Relaxed structures from a DFT study of a Si vacancy near the interface of pseudomorphic Si0.75Ge0.25 on Si(001)

They can include metastable forms and reference structures, such as a clean host or a free molecule. Learned potentials proposed many of the starting structures, and made any amorphous part.

A periodic cell (Ge30Si209, charge -3, net moment 1 μB), relaxed in r2SCAN:
239
Lattice="12.174 0 0 0 12.174 0 0 0 32.9198" pbc="T T T"
Si 7.95 0.62 0.654
Si 11.588 1.864 0.672
Si 3.065 3.045 0.693
Si 6.718 4.303 0.663
Ge 10.374 5.486 0.694
Si 1.857 6.694 0.688
Si 5.507 7.936 0.674
Ge 9.153 9.144 0.69
Ge 0.66 10.315 0.666
Si 4.311 11.572 0.68
Si 2.427 4.859 2.047
Si 6.132 6.119 2.034
Ge 0.034 0.03 2.067
Si 3.685 1.219 2.056
Ge 7.333 2.454 2.062
Si 10.989 3.641 2.09
Si 9.771 7.317 2.105
Si 1.252 8.486 2.093
Si 4.885 9.745 2.063
Si 8.499 10.992 2.061
Si 1.886 0.615 3.449
Si 5.489 1.806 3.444
Si 0.621 4.281 3.449
Ge 4.271 5.507 3.423
Si 7.93 6.718 3.426
Si 3.063 9.143 3.45
Si 6.695 10.364 3.442
Si 9.182 3.036 3.466
Si 11.599 7.9 3.466
Ge 10.327 11.574 3.483
Si 6.1 0.009 4.828
Ge 8.54 4.881 4.846
Si 0.013 6.079 4.85
Si 3.623 7.324 4.831
Si 7.308 8.524 4.78
Si 10.984 9.713 4.822
Si 2.479 10.977 4.813
Si 9.732 1.246 4.885
Ge 1.221 2.435 4.858
Ge 4.879 3.631 4.865
Si 7.896 0.643 6.219
Si 1.83 6.686 6.22
Ge 5.489 7.889 6.201
Ge 9.144 9.083 6.201
Ge 0.63 10.371 6.219
Si 4.27 11.62 6.196
Si 11.543 1.828 6.267
Si 3.038 3.052 6.279
Si 6.712 4.255 6.261
Si 10.387 5.468 6.251
Si 12.172 0.027 7.646
Si 3.655 1.226 7.62
Si 7.302 2.438 7.622
Si 10.956 3.649 7.641
Si 2.426 4.877 7.624
Si 6.078 6.053 7.627
Si 9.718 7.248 7.623
Si 1.207 8.498 7.584
Ge 4.881 9.787 7.601
Ge 8.536 10.976 7.618
Si 1.829 0.631 8.996
Si 5.473 1.854 8.986
Si 9.12 3.03 9.004
Si 0.608 4.266 9.006
Si 4.256 5.444 8.993
Si 7.898 6.647 8.983
Ge 11.55 7.914 9.009
Ge 3.001 9.144 9.005
Si 6.705 10.353 9.01
Si 10.371 11.575 9.031
Ge 6.104 0.024 10.388
Si 9.717 1.209 10.38
Si 1.238 2.45 10.37
Si 4.853 3.642 10.392
Si 8.47 4.838 10.367
Si 0.01 6.071 10.396
Ge 3.643 7.263 10.418
Ge 7.297 8.496 10.39
Si 10.936 9.757 10.422
Si 2.365 10.983 10.383
Si 7.935 0.623 11.806
Ge 11.572 1.796 11.763
Si 3.027 3.052 11.775
Si 6.67 4.25 11.772
Ge 10.301 5.504 11.754
Si 1.791 6.669 11.807
Si 5.478 7.864 11.814
Si 9.117 9.153 11.796
Si 0.591 10.338 11.782
Ge 4.205 11.574 11.778
Si 1.212 8.517 13.142
Si 3.586 1.234 13.166
Si 7.295 2.443 13.151
Ge 10.926 3.653 13.203
Si 2.42 4.858 13.17
Si 6.064 6.049 13.183
Si 9.667 7.328 13.165
Ge 4.853 9.702 13.201
Si 8.5 10.96 13.174
Si 12.16 12.127 13.179
Si 1.801 0.565 14.539
Si 0.619 4.252 14.548
Ge 11.525 7.938 14.533
Si 10.326 11.546 14.537
Ge 5.447 1.818 14.553
Si 9.058 3.067 14.57
Si 4.23 5.462 14.559
Si 7.871 6.694 14.557
Si 2.99 9.097 14.573
Si 6.699 10.346 14.577
Ge 9.684 1.206 15.934
Ge 1.198 2.408 15.943
Si 8.463 4.88 15.948
Si 3.618 7.284 15.935
Si 7.268 8.511 15.941
Si 2.393 10.93 15.928
Si 4.83 3.658 15.961
Ge 12.155 6.063 15.958
Si 10.91 9.761 15.95
Si 6.04 12.134 15.954
Si 7.839 0.581 17.324
Si 11.525 1.814 17.337
Si 6.639 4.271 17.329
Si 10.283 5.46 17.327
Si 1.825 6.693 17.34
Si 5.431 7.91 17.312
Si 9.091 9.119 17.308
Si 0.571 10.341 17.308
Si 4.205 11.533 17.314
Si 3.036 3.02 17.35
Si 3.597 1.165 18.711
Si 7.252 2.42 18.671
Si 10.911 3.638 18.681
Si 2.409 4.854 18.689
Si 6.01 6.093 18.707
Si 9.697 7.299 18.684
Si 1.175 8.515 18.688
Si 4.795 9.716 18.7
Si 8.467 10.938 18.679
Si 12.136 12.158 18.683
Si 5.435 1.801 20.045
Si 9.081 3.027 20.03
Si 0.576 4.247 20.024
Si 7.856 6.697 20.041
Si 6.638 10.329 20.037
Si 10.305 11.549 20.027
Si 1.768 0.531 20.101
Si 4.176 5.502 20.105
Si 11.525 7.899 20.052
Si 2.972 9.108 20.096
Si 9.7 1.203 21.389
Si 1.187 2.419 21.384
Si 4.837 3.642 21.393
Si 8.489 4.861 21.383
Si 12.163 6.06 21.398
Si 7.224 8.513 21.412
Si 10.908 9.743 21.402
Si 6.024 12.142 21.413
Si 3.479 7.297 21.527
Si 2.289 10.853 21.53
Si 11.537 1.83 22.742
Si 3.022 3.026 22.744
Si 6.673 4.26 22.743
Si 10.316 5.498 22.724
Si 9.084 9.1 22.733
Si 7.875 0.583 22.751
Si 5.391 7.905 22.772
Si 4.187 11.51 22.777
Si 1.6 6.774 22.967
Si 0.454 10.145 22.97
Si 3.627 1.199 24.104
Si 7.302 2.434 24.095
Si 10.973 3.681 24.085
Si 2.443 4.871 24.075
Si 6.152 6.114 24.104
Si 10.025 7.406 24.074
Si 8.483 10.929 24.106
Si 12.129 12.163 24.081
Si 4.693 9.674 24.168
Si 0.3 8.218 24.771
Si 5.473 1.823 25.447
Si 9.147 3.061 25.438
Si 4.291 5.503 25.439
Si 8.083 6.76 25.375
Si 6.622 10.317 25.441
Si 1.8 0.582 25.454
Si 0.644 4.273 25.46
Si 2.748 9.028 25.467
Si 10.331 11.566 25.469
Si 0.145 6.29 26.572
Si 11.175 9.663 26.578
Si 9.752 1.238 26.801
Si 1.237 2.432 26.799
Si 4.899 3.671 26.792
Si 8.587 4.923 26.767
Si 3.689 7.334 26.807
Si 7.383 8.527 26.773
Si 2.459 10.94 26.814
Si 6.101 12.172 26.802
Si 10.486 5.581 28.012
Si 9.296 9.142 28.018
Si 6.75 4.287 28.13
Si 1.867 6.69 28.137
Si 5.548 7.917 28.129
Si 0.616 10.379 28.143
Si 7.936 0.618 28.151
Si 11.59 1.845 28.16
Si 3.074 3.054 28.154
Si 4.281 11.576 28.159
Si 11.011 3.732 29.447
Si 9.799 7.327 29.441
Si 8.607 10.938 29.445
Si 0.031 0.018 29.519
Si 3.686 1.233 29.52
Si 7.336 2.455 29.503
Si 2.468 4.883 29.514
Si 6.123 6.095 29.504
Si 1.257 8.538 29.483
Si 4.921 9.738 29.492
Si 9.181 3.085 30.829
Si 7.967 6.715 30.827
Si 11.603 7.922 30.838
Si 6.762 10.352 30.827
Si 1.858 0.624 30.878
Si 5.513 1.847 30.879
Si 0.646 4.277 30.866
Si 4.295 5.489 30.875
Si 3.088 9.131 30.853
Si 10.38 11.587 30.862
Si 6.137 -0.001 32.212
Si 9.775 1.249 32.214
Si 1.245 2.451 32.237
Si 4.89 3.666 32.248
Si 8.535 4.887 32.2
Si 0.048 6.112 32.218
Si 3.681 7.314 32.241
Si 7.32 8.522 32.2
Si 10.985 9.743 32.191
Si 2.509 10.965 32.212

A periodic cell (Ge30Si209, charge -3, net moment 1 μB), relaxed in r2SCAN:
239
Lattice="12.174 0 0 0 12.174 0 0 0 32.9198" pbc="T T T"
Si 7.912 0.63 0.658
Si 11.556 1.888 0.664
Si 3.026 3.062 0.687
Si 6.667 4.315 0.665
Ge 10.329 5.505 0.684
Si 1.821 6.71 0.69
Si 5.462 7.95 0.687
Ge 9.116 9.159 0.69
Ge 0.622 10.334 0.67
Si 4.26 11.59 0.698
Si 2.397 4.874 2.046
Si 6.099 6.132 2.04
Ge 0.006 0.054 2.065
Si 3.649 1.241 2.062
Ge 7.3 2.468 2.062
Si 10.957 3.66 2.084
Si 9.744 7.333 2.104
Si 1.224 8.503 2.095
Si 4.851 9.761 2.073
Si 8.468 11.005 2.066
Si 5.464 1.813 3.447
Si 0.594 4.292 3.446
Ge 4.244 5.511 3.427
Si 7.907 6.726 3.426
Si 6.67 10.37 3.447
Si 1.858 0.627 3.454
Si 9.156 3.045 3.462
Si 11.576 7.909 3.466
Si 3.036 9.15 3.457
Ge 10.304 11.585 3.482
Si 6.084 0.016 4.83
Ge 8.528 4.89 4.846
Si 3.608 7.33 4.836
Si 7.294 8.53 4.783
Si 10.97 9.723 4.821
Si 2.462 10.987 4.816
Si 9.716 1.257 4.883
Ge 1.204 2.448 4.86
Ge 4.866 3.638 4.869
Si -0.001 6.089 4.85
Si 7.887 0.643 6.22
Si 1.821 6.685 6.224
Ge 5.48 7.887 6.204
Ge 9.135 9.084 6.201
Ge 0.62 10.37 6.221
Si 4.261 11.619 6.199
Si 11.533 1.83 6.268
Si 3.029 3.052 6.281
Si 6.705 4.256 6.263
Si 10.38 5.468 6.252
Si -0.001 0.029 7.645
Si 3.656 1.226 7.622
Si 7.304 2.439 7.622
Si 10.959 3.651 7.643
Si 2.43 4.877 7.627
Si 6.081 6.052 7.63
Si 9.721 7.249 7.624
Si 1.209 8.498 7.587
Ge 4.881 9.785 7.603
Ge 8.537 10.977 7.619
Si 1.837 0.621 8.996
Si 5.48 1.846 8.987
Si 9.128 3.023 9.004
Si 0.619 4.256 9.009
Si 4.265 5.435 8.998
Si 7.907 6.64 8.985
Ge 11.559 7.905 9.011
Ge 3.008 9.133 9.009
Si 6.712 10.345 9.01
Si 10.379 11.568 9.03
Ge 6.12 0.016 10.389
Si 9.736 1.202 10.378
Si 1.261 2.44 10.373
Si 4.872 3.633 10.396
Si 8.49 4.832 10.368
Si 0.031 6.061 10.398
Ge 3.661 7.254 10.424
Ge 7.314 8.49 10.393
Si 10.955 9.751 10.421
Si 2.382 10.975 10.386
Si 7.958 0.608 11.802
Ge 11.599 1.777 11.76
Si 3.056 3.031 11.782
Si 6.697 4.236 11.774
Ge 10.329 5.485 11.754
Si 1.815 6.649 11.815
Si 5.501 7.85 11.819
Si 9.143 9.141 11.794
Si 0.614 10.321 11.783
Ge 4.227 11.558 11.781
Si 1.245 8.501 13.144
Si 3.626 1.215 13.177
Si 7.333 2.428 13.15
Ge 10.967 3.632 13.201
Si 2.454 4.835 13.177
Si 6.098 6.033 13.187
Si 9.707 7.314 13.158
Ge 4.884 9.69 13.206
Si 8.536 10.95 13.172
Si 0.019 12.112 13.18
Si 1.837 0.541 14.542
Si 7.918 6.674 14.547
Ge 11.563 7.916 14.535
Si 10.364 11.525 14.54
Ge 5.499 1.794 14.562
Si 9.108 3.033 14.565
Si 0.658 4.219 14.558
Si 4.269 5.433 14.565
Si 3.025 9.074 14.577
Si 6.74 10.333 14.573
Ge 9.739 1.18 15.949
Si 8.524 4.853 15.924
Si 3.663 7.258 15.936
Si 7.326 8.497 15.922
Si 2.439 10.91 15.931
Ge 1.236 2.371 15.961
Si 4.873 3.627 15.971
Ge 0.028 6.039 15.957
Si 10.96 9.742 15.952
Si 6.115 12.118 15.971
Si 6.716 4.234 17.302
Si 10.332 5.425 17.318
Si 1.869 6.665 17.344
Si 5.497 7.887 17.282
Si 9.141 9.1 17.304
Si 0.621 10.316 17.317
Si 4.264 11.525 17.298
Si 7.924 0.539 17.367
Si 11.575 1.761 17.373
Si 3.076 2.978 17.364
Si 4.882 9.707 18.649
Si 3.638 1.122 18.735
Si 7.318 2.402 18.676
Si 10.959 3.607 18.684
Si 2.447 4.818 18.691
Si 6.098 6.061 18.655
Si 9.749 7.272 18.657
Si 1.234 8.493 18.69
Si 8.591 10.893 18.741
Si 0.024 12.104 18.739
Si 5.487 1.798 20.031
Si 0.615 4.194 20.045
Si 4.278 5.458 20.025
Si 7.919 6.673 20.02
Si 11.558 7.872 20.031
Si 3.074 9.125 20.033
Si 6.703 10.319 20.02
Si 9.15 2.983 20.053
Si 1.835 0.442 20.164
Si 10.448 11.418 20.164
Si 9.791 1.145 21.41
Si 1.224 2.357 21.405
Si 4.87 3.635 21.38
Si 8.537 4.841 21.382
Si 0.031 6.051 21.368
Si 3.631 7.28 21.364
Si 7.293 8.5 21.382
Si 6.106 12.157 21.381
Si 11.154 9.589 21.602
Si 2.364 10.734 21.607
Si 7.932 0.585 22.741
Si 3.013 3.119 22.74
Si 6.694 4.264 22.733
Si 10.371 5.448 22.732
Si 1.722 6.988 22.713
Si 5.446 7.936 22.726
Si 9.136 9.093 22.713
Si 4.262 11.582 22.718
Si 11.627 1.658 22.798
Si 0.914 9.435 23.406
Si 2.369 5.043 24.014
Si 3.626 1.255 24.078
Si 7.307 2.432 24.083
Si 10.984 3.585 24.072
Si 6.066 6.109 24.076
Si 9.738 7.293 24.096
Si 4.863 9.782 24.101
Si 8.553 10.936 24.094
Si 0.102 11.889 24.101
Si 11.637 8.142 25.207
Si 2.845 9.284 25.209
Si 1.794 0.655 25.445
Si 5.458 1.86 25.43
Si 9.131 3.063 25.436
Si 0.6 4.345 25.408
Si 4.204 5.55 25.404
Si 7.895 6.713 25.433
Si 6.703 10.371 25.436
Si 10.369 11.599 25.453
Si 12.165 6.26 26.649
Si 3.548 7.451 26.648
Si 6.077 0.031 26.791
Si 9.73 1.247 26.797
Si 1.21 2.512 26.771
Si 4.841 3.712 26.764
Si 8.511 4.897 26.785
Si 7.291 8.546 26.793
Si 10.928 9.754 26.78
Si 2.445 11.005 26.774
Si 11.564 1.884 28.138
Si 3.033 3.095 28.142
Si 6.67 4.3 28.135
Si 10.367 5.568 28.074
Si 1.801 6.77 28.079
Si 5.401 7.969 28.072
Si 0.598 10.391 28.118
Si 7.898 0.648 28.152
Si 9.114 9.164 28.156
Si 4.249 11.605 28.154
Si 12.172 0.042 29.489
Si 3.644 1.266 29.507
Si 7.279 2.476 29.506
Si 10.954 3.731 29.471
Si 2.417 4.943 29.467
Si 6.034 6.144 29.462
Si 9.72 7.334 29.497
Si 1.206 8.57 29.485
Si 4.859 9.769 29.494
Si 8.506 10.994 29.512
Si 9.121 3.097 30.841
Si 0.608 4.314 30.846
Si 7.872 6.733 30.835
Si 11.555 7.944 30.846
Si 1.818 0.646 30.865
Si 5.462 1.866 30.883
Si 4.234 5.524 30.857
Si 3.038 9.158 30.858
Si 6.678 10.379 30.866
Si 10.346 11.613 30.855
Si 6.073 0.028 32.237
Si 9.735 1.266 32.219
Si 1.209 2.48 32.218
Si 4.839 3.695 32.234
Si 8.472 4.905 32.201
Si 0.01 6.133 32.218
Si 3.638 7.339 32.242
Si 7.266 8.544 32.217
Si 10.946 9.77 32.192
Si 2.463 10.993 32.215

A periodic cell (Ge30Si209, charge -3, net moment 1 μB), relaxed in r2SCAN:
239
Lattice="12.174 0 0 0 12.174 0 0 0 32.9198" pbc="T T T"
Si 7.917 0.594 0.667
Si 11.565 1.855 0.67
Si 3.038 3.031 0.688
Si 6.68 4.29 0.668
Ge 10.34 5.478 0.691
Si 1.829 6.685 0.69
Si 5.471 7.927 0.686
Ge 9.121 9.133 0.693
Ge 0.631 10.306 0.67
Si 4.274 11.562 0.692
Si 2.406 4.849 2.044
Si 6.106 6.11 2.041
Ge 0.015 0.026 2.07
Si 3.662 1.214 2.061
Ge 7.311 2.443 2.062
Si 10.967 3.634 2.087
Si 9.749 7.309 2.106
Si 1.23 8.479 2.096
Si 4.859 9.738 2.074
Si 8.473 10.976 2.074
Si 5.471 1.798 3.447
Si 0.602 4.276 3.446
Ge 4.248 5.497 3.426
Si 7.91 6.711 3.428
Si 1.866 0.61 3.453
Si 9.163 3.029 3.463
Si 11.579 7.894 3.467
Si 3.041 9.136 3.457
Si 6.672 10.353 3.453
Ge 10.309 11.569 3.485
Si 6.088 0.004 4.832
Ge 8.531 4.877 4.846
Si 0.003 6.076 4.849
Si 3.611 7.318 4.835
Si 7.296 8.516 4.785
Si 10.974 9.71 4.822
Si 2.467 10.975 4.817
Si 9.722 1.244 4.885
Ge 1.21 2.435 4.86
Ge 4.87 3.626 4.869
Si 7.889 0.641 6.22
Si 1.821 6.682 6.223
Ge 5.48 7.883 6.204
Ge 9.136 9.081 6.202
Ge 0.621 10.369 6.221
Si 4.262 11.617 6.199
Si 11.536 1.827 6.268
Si 3.031 3.05 6.281
Si 6.706 4.253 6.262
Si 10.381 5.465 6.25
Si 0 0.029 7.646
Si 3.656 1.226 7.622
Si 7.304 2.439 7.622
Si 10.957 3.651 7.641
Si 2.428 4.877 7.625
Si 6.079 6.051 7.629
Si 9.721 7.248 7.622
Si 1.209 8.498 7.585
Ge 4.882 9.786 7.602
Ge 8.538 10.978 7.618
Si 1.834 0.632 8.997
Si 5.477 1.855 8.987
Si 9.125 3.031 9.003
Si 0.613 4.266 9.007
Si 4.26 5.444 8.995
Si 7.903 6.649 8.982
Ge 11.555 7.915 9.009
Ge 3.005 9.145 9.006
Si 6.711 10.357 9.008
Si 10.376 11.578 9.031
Ge 6.118 0.029 10.389
Si 9.731 1.214 10.379
Si 1.252 2.454 10.371
Si 4.866 3.645 10.393
Si 8.484 4.843 10.366
Si 0.024 6.075 10.395
Ge 3.657 7.268 10.419
Ge 7.313 8.504 10.387
Si 10.951 9.763 10.421
Si 2.379 10.988 10.385
Si 7.952 0.63 11.805
Ge 11.589 1.8 11.763
Si 3.044 3.055 11.776
Si 6.687 4.256 11.77
Ge 10.318 5.509 11.751
Si 1.806 6.673 11.807
Si 5.497 7.875 11.809
Si 9.136 9.161 11.793
Si 0.608 10.344 11.782
Ge 4.221 11.58 11.78
Si 1.237 8.525 13.141
Si 3.612 1.242 13.17
Si 7.32 2.454 13.15
Ge 10.951 3.661 13.2
Si 2.444 4.865 13.169
Si 6.093 6.064 13.175
Si 9.695 7.338 13.159
Ge 4.88 9.712 13.202
Si 8.528 10.971 13.171
Si 0.012 12.135 13.181
Si 1.829 0.574 14.542
Si 0.645 4.259 14.548
Si 4.261 5.48 14.547
Si 7.903 6.706 14.549
Ge 11.553 7.947 14.531
Si 10.354 11.556 14.538
Ge 5.477 1.828 14.555
Si 9.087 3.077 14.568
Si 3.017 9.106 14.572
Si 6.732 10.356 14.573
Ge 9.719 1.22 15.935
Ge 1.228 2.418 15.948
Si 4.868 3.685 15.946
Si 8.506 4.897 15.941
Si 3.653 7.296 15.932
Si 7.312 8.524 15.934
Si 10.947 9.772 15.949
Si 2.43 10.94 15.928
Ge 0.018 6.075 15.956
Si 6.088 12.145 15.956
Si 7.889 0.585 17.338
Si 11.556 1.824 17.347
Si 3.075 3.06 17.331
Si 6.684 4.288 17.314
Si 10.324 5.475 17.327
Si 1.86 6.709 17.34
Si 5.477 7.921 17.296
Si 9.133 9.129 17.309
Si 0.608 10.353 17.308
Si 4.251 11.548 17.304
Si 3.656 1.211 18.667
Si 7.296 2.442 18.66
Si 10.951 3.658 18.687
Si 2.44 4.876 18.697
Si 6.056 6.106 18.691
Si 9.749 7.315 18.688
Si 1.221 8.532 18.689
Si 4.856 9.728 18.683
Si 8.542 10.941 18.7
Si 0.002 12.166 18.69
Si 1.835 0.6 20.04
Si 5.477 1.837 20.026
Si 9.123 3.03 20.029
Si 0.603 4.28 20.048
Si 7.904 6.705 20.028
Si 6.696 10.34 20.031
Si 4.223 5.531 20.09
Si 11.577 7.914 20.066
Si 3.035 9.137 20.072
Si 10.387 11.514 20.083
Si 6.097 0.009 21.379
Si 9.753 1.203 21.384
Si 1.217 2.437 21.379
Si 4.853 3.664 21.386
Si 8.509 4.863 21.377
Si 0.03 6.099 21.436
Si 7.301 8.521 21.405
Si 2.408 10.958 21.433
Si 3.526 7.322 21.506
Si 11.079 9.725 21.501
Si 7.925 0.6 22.739
Si 11.578 1.809 22.745
Si 3.028 3.064 22.746
Si 6.684 4.266 22.739
Si 10.334 5.474 22.725
Si 5.445 7.932 22.747
Si 9.162 9.111 22.745
Si 4.274 11.574 22.729
Si 1.65 6.875 22.974
Si 0.784 10.176 22.963
Si 3.647 1.225 24.086
Si 7.305 2.433 24.088
Si 10.96 3.648 24.085
Si 2.393 4.914 24.065
Si 6.069 6.097 24.093
Si 9.785 7.293 24.114
Si 4.824 9.75 24.113
Si 8.539 10.944 24.094
Si 0.04 12.132 24.062
Si 11.8 7.872 25.209
Si 2.809 9.17 25.205
Si 5.472 1.835 25.442
Si 9.137 3.031 25.443
Si 4.221 5.504 25.432
Si 7.921 6.692 25.429
Si 6.689 10.347 25.43
Si 10.389 11.538 25.434
Si 1.823 0.616 25.452
Si 0.609 4.257 25.453
Si 12.157 6.117 26.749
Si 3.57 7.405 26.673
Si 11.038 9.637 26.676
Si 2.449 10.927 26.743
Si 6.087 0 26.794
Si 9.753 1.193 26.791
Si 1.217 2.436 26.802
Si 4.857 3.675 26.787
Si 8.518 4.864 26.795
Si 7.306 8.519 26.787
Si 7.917 0.603 28.149
Si 10.357 5.476 28.135
Si 1.822 6.709 28.104
Si 5.427 7.919 28.084
Si 9.182 9.121 28.09
Si 0.616 10.336 28.104
Si 4.247 11.563 28.135
Si 11.568 1.822 28.159
Si 3.045 3.051 28.156
Si 6.686 4.261 28.15
Si 3.655 1.217 29.507
Si 7.299 2.43 29.51
Si 10.954 3.655 29.513
Si 2.435 4.895 29.49
Si 6.058 6.105 29.479
Si 9.736 7.302 29.487
Si 1.221 8.524 29.486
Si 4.87 9.732 29.483
Si 8.543 10.936 29.482
Si 0.008 12.152 29.49
Si 7.894 6.704 30.84
Si 11.567 7.908 30.845
Si 6.701 10.34 30.843
Si 1.827 0.602 30.863
Si 5.475 1.824 30.88
Si 9.125 3.04 30.872
Si 0.619 4.27 30.861
Si 4.254 5.485 30.87
Si 3.052 9.123 30.856
Si 10.355 11.567 30.857
Si 9.743 1.213 32.235
Si 1.22 2.437 32.224
Si 4.858 3.656 32.238
Si 8.489 4.874 32.207
Si 0.018 6.099 32.221
Si 3.649 7.307 32.244
Si 7.275 8.515 32.215
Si 10.955 9.731 32.197
Si 2.476 10.957 32.216
Si 6.094 12.161 32.227

A periodic cell (Ge30Si209, charge -2), relaxed in r2SCAN:
239
Lattice="12.174 0 0 0 12.174 0 0 0 32.9198" pbc="T T T"
Si 7.947 0.621 0.655
Si 11.585 1.864 0.673
Si 3.062 3.046 0.694
Si 6.715 4.304 0.664
Ge 10.372 5.487 0.694
Si 1.855 6.695 0.688
Si 5.505 7.937 0.674
Ge 9.151 9.145 0.691
Ge 0.657 10.316 0.666
Si 4.309 11.573 0.68
Si 2.425 4.86 2.048
Si 6.13 6.121 2.035
Ge 0.032 0.031 2.067
Si 3.683 1.22 2.056
Ge 7.33 2.455 2.063
Si 10.986 3.642 2.09
Si 9.77 7.318 2.104
Si 1.25 8.488 2.091
Si 4.883 9.747 2.063
Si 8.497 10.993 2.061
Si 1.883 0.615 3.449
Si 5.487 1.807 3.445
Si 0.618 4.281 3.45
Ge 4.269 5.507 3.423
Si 7.929 6.719 3.426
Si 3.061 9.143 3.449
Si 6.692 10.365 3.443
Si 9.179 3.036 3.466
Si 11.598 7.901 3.465
Ge 10.325 11.574 3.483
Si 6.098 0.01 4.829
Ge 8.54 4.883 4.846
Si 3.623 7.325 4.832
Si 7.307 8.525 4.781
Si 10.982 9.714 4.822
Si 2.477 10.978 4.814
Si 9.73 1.247 4.886
Ge 1.22 2.436 4.859
Ge 4.878 3.632 4.866
Si 0.013 6.081 4.851
Si 7.894 0.643 6.22
Si 10.387 5.468 6.25
Si 1.83 6.686 6.221
Ge 5.488 7.89 6.2
Ge 9.142 9.084 6.201
Ge 0.628 10.37 6.219
Si 4.268 11.619 6.196
Si 11.542 1.827 6.267
Si 3.037 3.053 6.279
Si 6.712 4.256 6.26
Si 12.172 0.027 7.645
Si 3.654 1.226 7.62
Si 7.301 2.44 7.622
Si 10.956 3.65 7.64
Si 2.427 4.878 7.625
Si 6.079 6.054 7.625
Si 9.72 7.249 7.622
Si 1.207 8.499 7.585
Ge 4.88 9.787 7.6
Ge 8.536 10.975 7.617
Si 1.829 0.629 8.996
Si 5.472 1.852 8.987
Si 9.12 3.029 9.004
Si 0.608 4.266 9.008
Si 4.257 5.444 8.994
Si 7.899 6.646 8.982
Ge 11.551 7.914 9.009
Ge 3.002 9.143 9.005
Si 6.705 10.353 9.009
Si 10.371 11.574 9.03
Ge 6.104 0.022 10.388
Si 9.719 1.208 10.381
Si 1.238 2.45 10.371
Si 4.854 3.641 10.392
Si 8.473 4.839 10.368
Si 0.011 6.072 10.397
Ge 3.645 7.264 10.418
Ge 7.299 8.497 10.389
Si 10.938 9.757 10.422
Si 2.366 10.982 10.383
Si 7.935 0.621 11.804
Ge 11.572 1.795 11.764
Si 3.029 3.05 11.774
Si 6.671 4.249 11.771
Ge 10.303 5.503 11.755
Si 1.793 6.668 11.807
Si 5.48 7.864 11.811
Si 9.119 9.152 11.795
Si 0.592 10.338 11.782
Ge 4.207 11.572 11.777
Si 1.214 8.517 13.143
Si 3.589 1.233 13.166
Si 7.297 2.443 13.15
Ge 10.928 3.653 13.203
Si 2.423 4.857 13.169
Si 6.067 6.049 13.183
Si 9.67 7.328 13.165
Ge 4.855 9.701 13.201
Si 8.503 10.96 13.174
Si 12.161 12.127 13.18
Si 1.803 0.565 14.54
Si 0.621 4.251 14.549
Ge 11.527 7.936 14.534
Si 10.328 11.544 14.537
Ge 5.448 1.817 14.552
Si 9.061 3.066 14.57
Si 4.233 5.461 14.559
Si 7.873 6.693 14.557
Si 2.993 9.095 14.573
Si 6.701 10.345 14.577
Ge 9.687 1.205 15.934
Ge 1.201 2.407 15.944
Si 8.466 4.879 15.948
Si 3.621 7.283 15.934
Si 7.271 8.511 15.941
Si 2.396 10.929 15.927
Si 4.832 3.656 15.96
Ge 12.157 6.062 15.959
Si 10.912 9.76 15.95
Si 6.042 12.134 15.954
Si 7.842 0.58 17.323
Si 11.528 1.813 17.336
Si 3.039 3.019 17.349
Si 6.641 4.27 17.329
Si 10.285 5.458 17.327
Si 1.827 6.691 17.339
Si 5.434 7.908 17.311
Si 9.093 9.118 17.308
Si 0.574 10.34 17.307
Si 4.207 11.532 17.313
Si 3.599 1.164 18.711
Si 7.254 2.419 18.67
Si 10.913 3.636 18.681
Si 2.412 4.853 18.688
Si 6.012 6.092 18.707
Si 9.699 7.298 18.684
Si 1.177 8.514 18.687
Si 4.798 9.715 18.7
Si 8.47 10.937 18.679
Si 12.138 12.157 18.683
Si 5.437 1.8 20.045
Si 9.083 3.026 20.03
Si 0.578 4.246 20.024
Si 7.858 6.696 20.041
Si 6.64 10.329 20.037
Si 10.307 11.549 20.026
Si 1.77 0.53 20.1
Si 4.177 5.501 20.105
Si 11.527 7.898 20.052
Si 2.974 9.107 20.096
Si 9.701 1.203 21.389
Si 1.189 2.418 21.384
Si 4.839 3.641 21.393
Si 8.49 4.861 21.383
Si 12.165 6.059 21.397
Si 7.226 8.512 21.412
Si 10.909 9.743 21.401
Si 6.025 12.142 21.413
Si 3.481 7.296 21.526
Si 2.291 10.852 21.53
Si 11.538 1.829 22.742
Si 3.024 3.025 22.744
Si 6.674 4.26 22.743
Si 10.318 5.497 22.723
Si 9.086 9.1 22.732
Si 7.876 0.583 22.751
Si 5.392 7.905 22.772
Si 4.187 11.509 22.776
Si 1.602 6.774 22.966
Si 0.455 10.145 22.969
Si 3.627 1.199 24.104
Si 7.303 2.434 24.095
Si 10.973 3.68 24.085
Si 2.444 4.871 24.075
Si 6.153 6.115 24.104
Si 10.027 7.406 24.073
Si 8.483 10.928 24.106
Si 12.128 12.163 24.081
Si 4.692 9.673 24.168
Si 0.3 8.219 24.771
Si 5.473 1.823 25.447
Si 9.147 3.062 25.438
Si 4.291 5.503 25.439
Si 8.083 6.76 25.375
Si 6.621 10.317 25.442
Si 1.8 0.582 25.454
Si 0.644 4.273 25.46
Si 2.747 9.028 25.467
Si 10.33 11.566 25.47
Si 0.144 6.291 26.572
Si 11.173 9.663 26.578
Si 9.751 1.238 26.802
Si 1.236 2.433 26.799
Si 4.898 3.672 26.792
Si 8.586 4.923 26.767
Si 3.688 7.334 26.806
Si 7.383 8.528 26.773
Si 2.457 10.94 26.814
Si 6.1 12.172 26.802
Si 10.484 5.582 28.013
Si 9.294 9.143 28.018
Si 6.748 4.287 28.13
Si 1.866 6.69 28.138
Si 5.546 7.917 28.128
Si 0.614 10.38 28.143
Si 7.934 0.619 28.152
Si 11.588 1.846 28.161
Si 3.072 3.054 28.154
Si 4.279 11.576 28.159
Si 11.009 3.733 29.448
Si 9.797 7.328 29.442
Si 8.604 10.939 29.445
Si 0.028 0.018 29.519
Si 3.684 1.234 29.52
Si 7.334 2.456 29.503
Si 2.466 4.883 29.514
Si 6.121 6.096 29.504
Si 1.255 8.539 29.483
Si 4.919 9.738 29.492
Si 9.179 3.086 30.829
Si 7.964 6.716 30.827
Si 11.601 7.923 30.838
Si 6.76 10.352 30.828
Si 1.855 0.625 30.878
Si 5.51 1.848 30.88
Si 0.643 4.278 30.867
Si 4.293 5.489 30.875
Si 3.086 9.132 30.852
Si 10.377 11.588 30.862
Si 6.134 0.001 32.213
Si 9.772 1.25 32.215
Si 1.242 2.452 32.238
Si 4.887 3.668 32.249
Si 8.532 4.888 32.201
Si 0.045 6.114 32.219
Si 3.678 7.315 32.241
Si 7.317 8.523 32.201
Si 10.982 9.744 32.193
Si 2.506 10.967 32.212
